Relaxed structures from a DFT study of SiHOC(CH3)(CHC(CH3)(O)) adsorbed on Mo(110)

They can include metastable forms and reference structures, such as a clean host or a free molecule. Learned potentials proposed many of the starting structures, and made any amorphous part.

A slab (C5H8Mo64O2Si), relaxed in rev-vdW-DF2 with the first 32 atoms held:
80
Lattice="10.9074 0 0 -3.6358 10.2836 0 0 0 25" pbc="T T F"
Mo 0 0 6
Mo 2.727 0 6
Mo 5.454 0 6
Mo 8.181 0 6
Mo -0.909 2.571 6
Mo 1.818 2.571 6
Mo 4.545 2.571 6
Mo 7.272 2.571 6
Mo -1.818 5.142 6
Mo 0.909 5.142 6
Mo 3.636 5.142 6
Mo 6.363 5.142 6
Mo -2.727 7.713 6
Mo 0 7.713 6
Mo 2.727 7.713 6
Mo 5.454 7.713 6
Mo 0.909 1.285 8.226
Mo 3.636 1.285 8.226
Mo 6.363 1.285 8.226
Mo 9.089 1.285 8.226
Mo 0 3.856 8.226
Mo 2.727 3.856 8.226
Mo 5.454 3.856 8.226
Mo 8.181 3.856 8.226
Mo -0.909 6.427 8.226
Mo 1.818 6.427 8.226
Mo 4.545 6.427 8.226
Mo 7.272 6.427 8.226
Mo -1.818 8.998 8.226
Mo 0.909 8.998 8.226
Mo 3.636 8.998 8.226
Mo 6.363 8.998 8.226
Mo 6.392 5.148 10.439
Mo 3.674 5.158 10.434
Mo 4.515 10.251 10.405
Mo 5.428 0.01 10.479
Mo -0.906 2.579 10.465
Mo 1.817 2.568 10.499
Mo 4.538 2.585 10.495
Mo 7.257 2.567 10.477
Mo -1.81 5.138 10.458
Mo 0.939 5.147 10.462
Mo -2.727 7.713 10.463
Mo -0.008 7.716 10.457
Mo 2.71 7.715 10.459
Mo 5.457 7.715 10.465
Mo -0.932 10.28 10.453
Mo 7.254 10.276 10.464
Mo 0.916 1.224 12.637
Mo 6.417 1.225 12.641
Mo 9.014 1.216 12.597
Mo -0.022 3.88 12.648
Mo -0.91 6.427 12.604
Mo 4.537 6.436 12.562
Mo 7.274 6.406 12.592
Mo 1.812 6.477 12.602
Mo -1.837 9.009 12.604
Mo 0.886 8.981 12.611
Mo 3.606 9.008 12.595
Mo 6.35 8.982 12.609
Mo 3.583 1.236 12.697
Mo 2.707 3.939 12.715
Mo 5.441 3.868 12.658
Mo 8.198 3.906 12.661
O 5.099 2.217 14.066
O 0.517 2.582 14.412
C 2.875 2.681 14.534
Si 9.544 2.595 14.556
C 4.236 3.262 14.57
C 1.65 3.472 14.691
H 2.82 1.594 14.832
H 5.866 4.223 15.614
H 0.412 4.896 15.722
C 4.817 3.941 15.79
C 1.37 4.373 15.864
H 2.148 5.142 15.949
H 9.435 2.803 16.041
H 4.262 4.86 16.018
H 4.772 3.265 16.663
H 1.33 3.8 16.808

A slab (C5H8Mo64O2Si), relaxed in rev-vdW-DF2 with the first 32 atoms held:
80
Lattice="10.9074 0 0 -3.6358 10.2836 0 0 0 25" pbc="T T F"
Mo 0 0 6
Mo 2.727 0 6
Mo 5.454 0 6
Mo 8.181 0 6
Mo -0.909 2.571 6
Mo 1.818 2.571 6
Mo 4.545 2.571 6
Mo 7.272 2.571 6
Mo -1.818 5.142 6
Mo 0.909 5.142 6
Mo 3.636 5.142 6
Mo 6.363 5.142 6
Mo -2.727 7.713 6
Mo 0 7.713 6
Mo 2.727 7.713 6
Mo 5.454 7.713 6
Mo 0.909 1.285 8.226
Mo 3.636 1.285 8.226
Mo 6.363 1.285 8.226
Mo 9.089 1.285 8.226
Mo 0 3.856 8.226
Mo 2.727 3.856 8.226
Mo 5.454 3.856 8.226
Mo 8.181 3.856 8.226
Mo -0.909 6.427 8.226
Mo 1.818 6.427 8.226
Mo 4.545 6.427 8.226
Mo 7.272 6.427 8.226
Mo -1.818 8.998 8.226
Mo 0.909 8.998 8.226
Mo 3.636 8.998 8.226
Mo 6.363 8.998 8.226
Mo 0.016 0.032 10.42
Mo 3.631 5.129 10.444
Mo 9.078 5.17 10.444
Mo -2.722 7.747 10.44
Mo 1.812 10.264 10.443
Mo 2.738 0.005 10.468
Mo 8.184 0.013 10.493
Mo 1.817 2.58 10.464
Mo 4.539 2.553 10.458
Mo 7.255 2.553 10.459
Mo 9.981 2.582 10.471
Mo 0.904 5.138 10.463
Mo 6.364 5.151 10.471
Mo -0.001 7.709 10.462
Mo 2.733 7.71 10.467
Mo 5.461 7.705 10.482
Mo 0.886 1.29 12.583
Mo 3.667 1.277 12.597
Mo 2.694 3.845 12.616
Mo 0.023 3.869 12.611
Mo 5.354 3.893 12.579
Mo 8.221 3.862 12.648
Mo -0.927 6.436 12.594
Mo 1.825 6.424 12.599
Mo -1.808 8.995 12.605
Mo 0.911 9.003 12.61
Mo 6.414 9.02 12.629
Mo 6.343 1.291 12.668
Mo 9.14 1.252 12.659
Mo 4.483 6.428 12.705
Mo 7.315 6.401 12.722
Mo 3.588 8.971 12.656
O 7.69 2.165 14.097
C 6.789 4.377 14.448
H 5.752 3.885 14.589
Si 5.221 8.13 14.598
C 7.895 3.446 14.721
C 6.777 5.834 14.799
O 5.394 6.33 14.773
H 9.598 2.626 15.699
C 8.796 3.349 15.914
H 8.566 6.157 15.965
C 7.488 6.349 16.027
H 4.837 8.49 16.006
H 7.371 7.441 16.096
H 9.266 4.308 16.153
H 8.238 3.001 16.802
H 7.088 5.893 16.951

A slab (C5H8Mo64O2Si), relaxed in rev-vdW-DF2 with the first 32 atoms held:
80
Lattice="10.9074 0 0 -3.6358 10.2836 0 0 0 25" pbc="T T F"
Mo 0 0 6
Mo 2.727 0 6
Mo 5.454 0 6
Mo 8.181 0 6
Mo -0.909 2.571 6
Mo 1.818 2.571 6
Mo 4.545 2.571 6
Mo 7.272 2.571 6
Mo -1.818 5.142 6
Mo 0.909 5.142 6
Mo 3.636 5.142 6
Mo 6.363 5.142 6
Mo -2.727 7.713 6
Mo 0 7.713 6
Mo 2.727 7.713 6
Mo 5.454 7.713 6
Mo 0.909 1.285 8.226
Mo 3.636 1.285 8.226
Mo 6.363 1.285 8.226
Mo 9.089 1.285 8.226
Mo 0 3.856 8.226
Mo 2.727 3.856 8.226
Mo 5.454 3.856 8.226
Mo 8.181 3.856 8.226
Mo -0.909 6.427 8.226
Mo 1.818 6.427 8.226
Mo 4.545 6.427 8.226
Mo 7.272 6.427 8.226
Mo -1.818 8.998 8.226
Mo 0.909 8.998 8.226
Mo 3.636 8.998 8.226
Mo 6.363 8.998 8.226
Mo 3.65 5.139 10.448
Mo 0.025 7.746 10.407
Mo 4.544 10.255 10.438
Mo 7.251 10.263 10.436
Mo 2.716 0.013 10.463
Mo 5.453 0.016 10.46
Mo 7.28 2.542 10.461
Mo -0.901 2.565 10.508
Mo 1.806 2.59 10.512
Mo 4.534 2.576 10.47
Mo 6.36 5.135 10.45
Mo 9.082 5.134 10.454
Mo 0.924 5.155 10.462
Mo -2.718 7.714 10.451
Mo 2.737 7.712 10.466
Mo 5.463 7.696 10.473
Mo 3.691 1.248 12.621
Mo 6.363 1.28 12.607
Mo 5.426 3.848 12.598
Mo 8.149 3.881 12.605
Mo 4.549 6.392 12.604
Mo -0.844 6.494 12.591
Mo 1.852 6.461 12.582
Mo 6.371 8.948 12.586
Mo -1.832 9.012 12.607
Mo 0.914 9 12.586
Mo 3.65 9.025 12.584
Mo 0.913 1.151 12.697
Mo 9.097 1.299 12.714
Mo 2.721 3.809 12.686
Mo 0.005 3.974 12.682
Mo 7.253 6.386 12.682
O 1.275 3.407 14.267
O 9.462 3.759 14.349
Si 8.912 5.569 14.561
C -0.337 1.612 14.746
C 1.046 2.089 14.705
C 9.285 2.339 14.689
H 10.487 0.692 15.334
H 3.054 1.82 15.447
H 7.371 2.647 15.634
C 2.014 1.64 15.77
C 8.339 2.168 15.85
H 1.9 0.569 15.979
H 8.153 1.099 16.023
H 8.745 5.561 16.055
H 1.844 2.208 16.703
H 8.758 2.606 16.775

A slab (C5H8Mo64O2Si), relaxed in rev-vdW-DF2 with the first 32 atoms held:
80
Lattice="10.9074 0 0 -3.6358 10.2836 0 0 0 25" pbc="T T F"
Mo 0 0 6
Mo 2.727 0 6
Mo 5.454 0 6
Mo 8.181 0 6
Mo -0.909 2.571 6
Mo 1.818 2.571 6
Mo 4.545 2.571 6
Mo 7.272 2.571 6
Mo -1.818 5.142 6
Mo 0.909 5.142 6
Mo 3.636 5.142 6
Mo 6.363 5.142 6
Mo -2.727 7.713 6
Mo 0 7.713 6
Mo 2.727 7.713 6
Mo 5.454 7.713 6
Mo 0.909 1.285 8.226
Mo 3.636 1.285 8.226
Mo 6.363 1.285 8.226
Mo 9.089 1.285 8.226
Mo 0 3.856 8.226
Mo 2.727 3.856 8.226
Mo 5.454 3.856 8.226
Mo 8.181 3.856 8.226
Mo -0.909 6.427 8.226
Mo 1.818 6.427 8.226
Mo 4.545 6.427 8.226
Mo 7.272 6.427 8.226
Mo -1.818 8.998 8.226
Mo 0.909 8.998 8.226
Mo 3.636 8.998 8.226
Mo 6.363 8.998 8.226
Mo 5.458 0.034 10.44
Mo 4.561 2.603 10.42
Mo 9.993 2.551 10.443
Mo 2.715 7.74 10.444
Mo 8.176 7.7 10.444
Mo 1.821 2.583 10.493
Mo 7.283 2.576 10.468
Mo 0.892 5.124 10.459
Mo 9.084 5.124 10.459
Mo 3.618 5.153 10.471
Mo 6.362 5.151 10.464
Mo 0.001 7.721 10.472
Mo 5.449 7.709 10.463
Mo -3.63 10.281 10.467
Mo -0.902 10.276 10.482
Mo 4.544 10.28 10.462
Mo 3.687 1.307 12.628
Mo 6.373 1.283 12.606
Mo 9.092 1.29 12.61
Mo 8.211 3.847 12.597
Mo 5.43 3.861 12.583
Mo 1.859 6.432 12.65
Mo 4.568 6.44 12.611
Mo 7.239 6.415 12.616
Mo -1.009 6.464 12.58
Mo 3.617 9.007 12.593
Mo 6.37 8.994 12.599
Mo 0.862 1.257 12.656
Mo 2.776 3.822 12.659
Mo -0.021 3.861 12.667
Mo -1.879 8.999 12.706
Mo 0.953 8.971 12.722
O 1.326 4.732 14.096
C 0.424 6.944 14.449
Si 2.496 0.416 14.598
H -0.611 6.452 14.592
C 1.532 6.014 14.722
C 0.414 8.401 14.801
O -0.968 8.9 14.775
H 3.217 5.172 15.712
C 2.428 5.912 15.917
H 2.111 0.779 16.005
H 2.205 8.717 15.963
C 1.129 8.916 16.026
H 2.917 6.863 16.148
H 1.018 10.009 16.092
H 1.862 5.584 16.808
H 0.729 8.465 16.953
